Relaxed structures: Fm-3m Rb2PbCl6(111) on P63/mmc MoTe2(0001)

1 cell of Rb2PbCl6(111) on 4 of MoTe2(0001), with [1-10] along [11-20]; the film is strained by −1.1% and −1.1% in the plane and +0.9% along its normal. The learned potential PET-MAD placed the film on the substrate, for up to three pairs of terminations. DFT then relaxed up to 6 Å on each side of the interface, with the rest of the substrate held and the rest of the film rigid, and the same atoms of each slab alone.

The strained slab of Fm-3m Rb2PbCl6(111) alone (24 Cl, 4 Pb and 8 Rb atoms), relaxed in r2SCAN+rVV10:
36
Lattice="7.0916 0 0 -3.5458 6.1415 0 0 0 34.56" pbc="T T F"
Cl -1.779 3.111 6.953
Cl -3.517 6.115 6.959
Cl -0.047 6.119 6.958
Rb 1.765 3.07 7.185
Pb 5.311 1.023 8.364
Cl -0.013 2.044 9.886
Cl 3.544 2.047 9.885
Rb -1.781 5.116 9.936
Cl 1.762 5.126 9.89
Rb 5.311 1.02 12.836
Cl 1.77 1.036 12.855
Cl 0 4.08 12.855
Cl 3.524 4.086 12.857
Pb -1.781 5.115 14.323
Cl 3.548 0.004 15.791
Cl 7.073 0.005 15.789
Rb 1.764 3.068 15.811
Cl 5.309 3.055 15.794
Rb -1.781 5.115 18.744
Cl -0.021 2.038 18.764
Cl 3.546 2.033 18.763
Cl 1.77 5.13 18.763
Pb 1.765 3.068 20.23
Cl 1.764 1.008 21.702
Rb 5.31 1.021 21.719
Cl -0.019 4.1 21.697
Cl 3.548 4.098 21.699
Rb 1.765 3.068 24.619
Cl 3.539 0.005 24.68
Cl 5.319 3.064 24.676
Cl 3.53 6.134 24.68
Pb 5.314 1.023 26.201
Rb -1.78 5.116 27.379
Cl 0.029 2.065 27.625
Cl 3.505 2.076 27.616
Cl 1.752 5.082 27.633
